Relaxed structures: P4mm BaTiO3(100) on Pn-3m Cu2O(110)

3 cells of BaTiO3(100) on 2 of Cu2O(110), with [001] along [001]; the film is strained by +5.0% and +0.5% in the plane and −1.4% along its normal. The learned potential PET-MAD placed the film on the substrate, for up to three pairs of terminations. DFT then relaxed up to 6 Å on each side of the interface, with the rest of the substrate held and the rest of the film rigid, and the same atoms of each slab alone.

The strained slab of P4mm BaTiO3(100) alone (15 Ba, 45 O and 15 Ti atoms), relaxed in r2SCAN+rVV10:
75
Lattice="4.2398 0 0 0 11.9919 0 0 0 30.72" pbc="T T F"
O 2.078 1.037 6.571
O 4.068 2.972 6.641
O 2.078 5.035 6.571
O 4.068 6.97 6.641
O 2.078 9.032 6.571
O 4.068 10.967 6.641
Ti 2.314 2.879 6.714
Ti 2.314 6.877 6.714
Ti 2.314 10.874 6.714
Ba 0.113 0.932 8.461
Ba 0.113 4.93 8.461
Ba 0.113 8.927 8.461
O 2.101 2.982 8.56
O 2.101 6.979 8.56
O 2.101 10.976 8.56
O 2.127 0.997 10.517
Ti 2.335 2.871 10.537
O 4.135 2.945 10.521
O 2.127 4.994 10.517
Ti 2.335 6.869 10.537
O 4.135 6.943 10.521
O 2.127 8.991 10.517
Ti 2.335 10.866 10.537
O 4.135 10.94 10.521
Ba 0.131 0.92 12.467
O 2.107 2.981 12.47
Ba 0.131 4.917 12.467
O 2.107 6.978 12.47
Ba 0.131 8.914 12.467
O 2.107 10.975 12.47
O 2.133 1.003 14.429
Ti 2.33 2.863 14.426
O 4.142 2.964 14.428
O 2.133 5 14.429
Ti 2.33 6.86 14.426
O 4.142 6.962 14.428
O 2.133 8.997 14.429
Ti 2.33 10.858 14.426
O 4.142 10.959 14.428
Ba 0.131 0.92 16.386
O 2.107 2.981 16.389
Ba 0.131 4.917 16.386
O 2.107 6.978 16.389
Ba 0.131 8.914 16.386
O 2.107 10.975 16.389
O 2.133 1.003 18.348
Ti 2.33 2.863 18.345
O 4.142 2.964 18.347
O 2.133 5 18.348
Ti 2.33 6.86 18.345
O 4.142 6.962 18.347
O 2.133 8.997 18.348
Ti 2.33 10.858 18.345
O 4.142 10.959 18.347
Ba 0.139 0.925 20.276
O 2.099 2.978 20.288
Ba 0.139 4.923 20.276
O 2.099 6.976 20.288
Ba 0.139 8.92 20.276
O 2.099 10.973 20.288
O 2.146 0.976 22.267
Ti 2.325 2.906 22.295
O 4.168 2.945 22.293
O 2.146 4.973 22.267
Ti 2.325 6.903 22.295
O 4.168 6.942 22.293
O 2.146 8.971 22.267
Ti 2.325 10.901 22.295
O 4.168 10.94 22.293
Ba 0.186 0.93 24.098
Ba 0.186 4.927 24.098
Ba 0.186 8.924 24.098
O 2.065 2.973 24.16
O 2.065 6.971 24.16
O 2.065 10.968 24.16

The interface (15 Ba, 64 Cu, 77 O and 15 Ti atoms), relaxed in r2SCAN+rVV10:
171
Lattice="4.2398 0 0 0 11.9919 0 0 0 56" pbc="T T F"
Cu 1.817 3.002 6.923
Cu 1.817 8.998 6.923
O 2.245 0.005 7.606
O 0.049 3.002 7.576
O 2.245 6.001 7.606
O 0.049 8.998 7.576
Cu 3.363 1.411 7.734
Cu 3.365 4.595 7.738
Cu 3.363 7.407 7.734
Cu 3.365 10.591 7.738
Cu 1.143 0.005 9.052
Cu 1.143 6.001 9.052
Cu 0.923 2.997 9.239
Cu 0.923 8.993 9.239
O 0.05 0.005 10.552
Cu 3.24 1.518 10.595
O 2.153 3.004 10.619
Cu 3.244 4.486 10.59
O 0.05 6.001 10.552
Cu 3.24 7.514 10.595
O 2.153 9 10.619
Cu 3.244 10.482 10.59
Cu 1.06 0 12.074
Cu 1.06 2.998 12.074
Cu 1.06 5.996 12.074
Cu 1.06 8.994 12.074
O 2.12 0 13.573
Cu 3.18 1.499 13.573
O 0 2.998 13.573
Cu 3.18 4.497 13.573
O 2.12 5.996 13.573
Cu 3.18 7.495 13.573
O 0 8.994 13.573
Cu 3.18 10.493 13.573
Cu 1.06 0 15.072
Cu 1.06 2.998 15.072
Cu 1.06 5.996 15.072
Cu 1.06 8.994 15.072
O 0 0 16.571
Cu 3.18 1.499 16.571
O 2.12 2.998 16.571
Cu 3.18 4.497 16.571
O 0 5.996 16.571
Cu 3.18 7.495 16.571
O 2.12 8.994 16.571
Cu 3.18 10.493 16.571
Cu 1.06 0 18.07
Cu 1.06 2.998 18.07
Cu 1.06 5.996 18.07
Cu 1.06 8.994 18.07
O 2.12 0 19.569
Cu 3.18 1.499 19.569
O 0 2.998 19.569
Cu 3.18 4.497 19.569
O 2.12 5.996 19.569
Cu 3.18 7.495 19.569
O 0 8.994 19.569
Cu 3.18 10.493 19.569
Cu 1.06 0 21.068
Cu 1.06 2.998 21.068
Cu 1.06 5.996 21.068
Cu 1.06 8.994 21.068
O 0 0 22.567
Cu 3.18 1.499 22.567
O 2.12 2.998 22.567
Cu 3.18 4.497 22.567
O 0 5.996 22.567
Cu 3.18 7.495 22.567
O 2.12 8.994 22.567
Cu 3.18 10.493 22.567
Cu 1.06 0 24.066
Cu 1.06 2.998 24.066
Cu 1.06 5.996 24.066
Cu 1.06 8.994 24.066
Cu 3.247 4.473 25.406
O 2.313 6.053 25.392
Cu 3.115 1.447 25.528
O 4.213 2.918 25.543
Cu 3.341 7.575 25.468
Cu 3.209 10.499 25.602
O 2.059 11.938 25.598
O 0.139 9.08 25.654
Cu 1.098 5.982 26.761
Cu 0.875 0.024 27.017
Cu 0.835 3.001 27.171
Cu 1.101 9.017 27.252
O 4.006 5.889 28.008
Cu 2.834 4.464 28.176
Cu 3.09 7.482 28.171
Cu 2.705 1.57 28.342
O 3.882 0.11 28.391
Cu 3.067 10.438 28.37
O 1.754 3.099 28.762
O 2.144 8.917 28.775
Cu 0.374 5.719 29.707
Cu 0.435 1.055 29.78
Ba 2.615 3.526 31.436
O 0.77 5.609 31.44
Ba 2.529 7.731 31.409
O 0.735 1.62 31.476
Ba 2.609 11.443 31.538
O 0.613 9.642 31.589
O 2.875 5.592 33.341
Ti 0.444 1.53 33.413
O 2.864 1.577 33.374
O 0.642 3.623 33.372
Ti 0.438 5.549 33.385
O 0.627 7.595 33.406
Ti 0.422 9.509 33.407
O 2.812 9.566 33.439
O 0.617 11.631 33.435
O 0.65 5.598 35.346
O 0.657 1.634 35.363
Ba 2.636 3.567 35.354
Ba 2.626 7.559 35.373
O 0.659 9.613 35.405
Ba 2.63 11.544 35.387
Ti 0.431 1.5 37.32
O 2.858 1.601 37.322
O 0.628 3.637 37.323
Ti 0.431 5.497 37.32
O 2.858 5.599 37.322
O 0.628 7.635 37.323
Ti 0.431 9.495 37.32
O 2.858 9.596 37.322
O 0.628 11.632 37.323
O 0.653 1.618 39.283
Ba 2.63 3.554 39.28
O 0.653 5.615 39.283
Ba 2.63 7.552 39.28
O 0.653 9.613 39.283
Ba 2.63 11.549 39.28
Ti 0.431 1.5 41.239
O 2.858 1.601 41.241
O 0.628 3.637 41.242
Ti 0.431 5.497 41.239
O 2.858 5.599 41.241
O 0.628 7.635 41.242
Ti 0.431 9.495 41.239
O 2.858 9.596 41.241
O 0.628 11.632 41.242
O 0.653 1.618 43.202
Ba 2.63 3.554 43.199
O 0.653 5.615 43.202
Ba 2.63 7.552 43.199
O 0.653 9.613 43.202
Ba 2.63 11.549 43.199
Ti 0.426 1.502 45.133
O 2.87 1.584 45.149
Ti 0.426 5.5 45.133
O 2.87 5.582 45.149
Ti 0.426 9.497 45.133
O 2.87 9.579 45.149
O 0.635 3.638 45.152
O 0.635 7.635 45.152
O 0.635 11.632 45.152
O 0.66 1.618 47.107
O 0.66 5.615 47.107
O 0.66 9.613 47.107
Ba 2.642 3.559 47.208
Ba 2.642 7.557 47.208
Ba 2.642 11.554 47.208
Ti 0.443 1.512 48.958
O 2.93 1.608 49.035
Ti 0.443 5.509 48.958
O 2.93 5.605 49.035
Ti 0.443 9.506 48.958
O 2.93 9.602 49.035
O 0.68 3.673 49.11
O 0.68 7.67 49.11
O 0.68 11.668 49.11

The strained slab of P4mm BaTiO3(100) alone (15 Ba, 45 O and 15 Ti atoms), relaxed in r2SCAN+rVV10:
75
Lattice="4.2398 0 0 0 11.9919 0 0 0 30.72" pbc="T T F"
O 0.698 1.611 6.554
Ba 2.602 3.574 6.62
O 0.698 5.608 6.554
Ba 2.601 7.571 6.62
O 0.698 9.606 6.554
Ba 2.603 11.568 6.62
Ti 0.454 1.556 8.419
O 2.85 1.588 8.426
O 0.633 3.611 8.45
Ti 0.454 5.553 8.42
O 2.85 5.586 8.427
O 0.633 7.608 8.45
Ti 0.454 9.55 8.42
O 2.85 9.583 8.427
O 0.633 11.605 8.45
O 0.674 1.616 10.425
Ba 2.646 3.566 10.446
O 0.674 5.614 10.425
Ba 2.645 7.564 10.446
O 0.674 9.611 10.425
Ba 2.645 11.561 10.446
Ti 0.449 1.504 12.372
O 2.877 1.605 12.374
O 0.646 3.641 12.374
Ti 0.449 5.501 12.372
O 2.877 5.602 12.374
O 0.646 7.638 12.374
Ti 0.449 9.498 12.372
O 2.877 9.599 12.374
O 0.646 11.635 12.374
O 0.672 1.621 14.334
Ba 2.648 3.558 14.332
O 0.672 5.619 14.334
Ba 2.648 7.555 14.332
O 0.672 9.616 14.334
Ba 2.648 11.552 14.332
Ti 0.449 1.504 16.29
O 2.877 1.605 16.293
O 0.646 3.641 16.293
Ti 0.449 5.501 16.29
O 2.877 5.602 16.293
O 0.646 7.638 16.293
Ti 0.449 9.498 16.29
O 2.877 9.599 16.293
O 0.646 11.635 16.293
O 0.672 1.621 18.253
Ba 2.648 3.558 18.25
O 0.672 5.619 18.253
Ba 2.648 7.555 18.25
O 0.672 9.616 18.253
Ba 2.648 11.552 18.25
Ti 0.445 1.506 20.184
O 2.888 1.588 20.2
O 0.653 3.641 20.203
Ti 0.445 5.503 20.184
O 2.888 5.585 20.2
O 0.653 7.639 20.203
Ti 0.445 9.5 20.184
O 2.888 9.582 20.2
O 0.653 11.636 20.203
O 0.679 1.622 22.159
O 0.679 5.619 22.159
O 0.679 9.616 22.159
Ba 2.66 3.563 22.26
Ba 2.66 7.56 22.26
Ba 2.66 11.557 22.26
Ti 0.461 1.515 24.009
Ti 0.461 5.512 24.009
Ti 0.461 9.51 24.009
O 2.949 1.611 24.086
O 2.949 5.608 24.086
O 2.949 9.606 24.086
O 0.699 3.677 24.161
O 0.699 7.674 24.161
O 0.699 11.671 24.161
